Relaxed structures from a DFT study of Ti on Hf's site next to a vacancy of O in HfO2 (P21/c); on the O site with 3 Hf at 2.04 to 2.14 Å

They can include metastable forms, forms that only their symmetry keeps from distorting, and reference structures, such as a clean host or a free molecule. Many lattices were held, and may come from another functional. Learned potentials proposed many of the starting structures, and made any amorphous part.

A supercell with the defect (47 Hf, 95 O and 1 Ti atoms, charge +2), relaxed in r2SCAN:
143
Lattice="-4.2489 10.3633 -5.2169 4.2489 10.3633 5.2169 11.0918 -5.1816 -5.2374" pbc="T T T"
Ti 7.492 5.565 -8.997
O 6.159 6.527 -8.018
O 6.679 3.896 -7.75
O 6.644 9.022 -7.735
O 8.464 5.939 -7.259
O 3.393 6.061 -7.056
O 8.486 0.874 -7.028
O 8.493 11.234 -7.044
Hf 5.096 10.163 -6.751
Hf 5.079 4.939 -6.748
Hf 7.326 7.539 -6.353
Hf 7.311 2.397 -6.331
Hf 2.239 7.567 -6.347
O 9.009 -1.704 -6.06
O 9.03 3.496 -6.094
O 9.038 8.609 -6.064
O 3.893 3.472 -6.018
O 3.928 8.651 -6.039
O -1.262 8.786 -5.841
O 10.839 1.264 -5.358
O 5.756 6.438 -5.38
O 10.79 -3.874 -5.336
O 5.736 1.262 -5.344
O 0.634 6.434 -5.346
O 10.862 6.459 -5.314
O 0.606 11.611 -5.318
O 5.743 11.622 -5.341
O 10.897 11.665 -5.342
O 6.217 3.915 -5.118
O 1.156 9.082 -5.132
O 6.25 9.083 -5.129
O 8.11 6.817 -4.529
O 8.051 1.743 -4.441
O 2.949 6.868 -4.444
O -2.226 11.874 -4.422
O 2.928 12.069 -4.413
O 8.07 12.079 -4.429
Hf 9.721 -2.318 -4.171
Hf 9.77 2.804 -4.151
Hf -0.336 7.827 -4.229
Hf 4.661 2.784 -4.141
Hf 4.659 7.982 -4.144
Hf 9.762 8.004 -4.139
Hf -0.484 13.151 -4.115
Hf 4.654 13.172 -4.142
Hf 9.781 13.194 -4.129
Hf 6.865 0.234 -3.715
Hf 11.977 0.207 -3.711
Hf 1.811 5.353 -3.687
Hf 6.873 5.39 -3.718
Hf 12.002 5.403 -3.685
Hf 1.741 10.586 -3.713
Hf 6.869 10.583 -3.714
Hf 11.987 10.597 -3.694
Hf 6.87 15.764 -3.72
O 8.584 -0.83 -3.433
O 3.475 4.255 -3.376
O 8.594 4.299 -3.431
O 3.417 9.445 -3.405
O 8.567 9.464 -3.421
O 3.454 14.664 -3.399
O 8.585 14.672 -3.426
O 5.296 1.328 -2.722
O 10.425 1.341 -2.74
O 0.248 6.484 -2.722
O 5.3 6.499 -2.745
O 10.42 6.532 -2.733
O 0.137 11.692 -2.702
O 5.28 11.686 -2.733
O 10.418 11.721 -2.729
O 5.31 16.875 -2.728
O 0.309 9.068 -2.622
O 5.791 -1.328 -2.518
O 0.679 3.822 -2.502
O 5.799 3.844 -2.493
O 10.913 3.853 -2.512
O 5.764 9.028 -2.512
O 10.905 9.057 -2.516
O 0.67 14.209 -2.494
O 5.787 14.204 -2.518
O 7.638 6.091 -1.859
O 2.525 0.908 -1.844
O 7.621 0.887 -1.817
O 2.519 6.046 -1.795
O 12.728 6.055 -1.807
O 2.448 11.206 -1.808
O 7.618 11.248 -1.839
O 2.525 16.486 -1.778
Hf 4.227 15.313 -1.553
Hf 4.227 -0.206 -1.528
Hf 4.225 4.942 -1.502
Hf -0.89 4.966 -1.531
Hf 9.334 4.966 -1.541
Hf 4.203 10.141 -1.529
Hf 9.328 10.156 -1.531
Hf -0.884 15.339 -1.518
Hf -0.892 10.251 -1.399
Hf 1.311 2.353 -1.098
Hf 6.441 2.375 -1.089
Hf 11.571 2.382 -1.095
Hf 1.312 7.538 -1.078
Hf 6.436 7.553 -1.101
Hf 11.53 7.568 -1.107
Hf 6.431 12.724 -1.101
Hf 1.339 12.761 -1.081
Hf 1.335 17.963 -1.058
O 3.008 3.44 -0.756
O 8.138 3.485 -0.796
O 13.315 3.451 -0.815
O 2.992 8.656 -0.807
O 8.13 8.677 -0.791
O 3.046 13.826 -0.815
O 4.869 6.432 -0.119
O 9.974 6.438 -0.13
O 4.856 11.621 -0.118
O 0.242 3.929 0.108
O 5.326 3.91 0.134
O 10.476 3.922 0.093
O 0.257 9.123 0.106
O 5.326 9.099 0.11
O 10.462 9.112 0.095
O 0.231 14.312 0.12
O 5.361 14.292 0.097
O 0.271 19.61 0.194
O 2.064 6.882 0.777
O 7.191 6.873 0.776
O 12.279 6.924 0.787
O 7.199 12.041 0.769
O 2.07 12.102 0.816
O 2.062 17.389 0.905
Hf 3.781 7.982 1.087
Hf 8.899 7.984 1.074
Hf 3.797 13.171 1.083
Hf 5.996 5.407 1.522
Hf 6.005 10.573 1.519
O 2.578 4.259 1.825
O 2.615 9.486 1.819
O 2.633 14.719 1.772
O 7.68 9.424 1.863
O 4.432 6.509 2.495
O 4.433 11.684 2.503
O 4.922 9.024 2.754
Hf 3.352 10.159 3.703
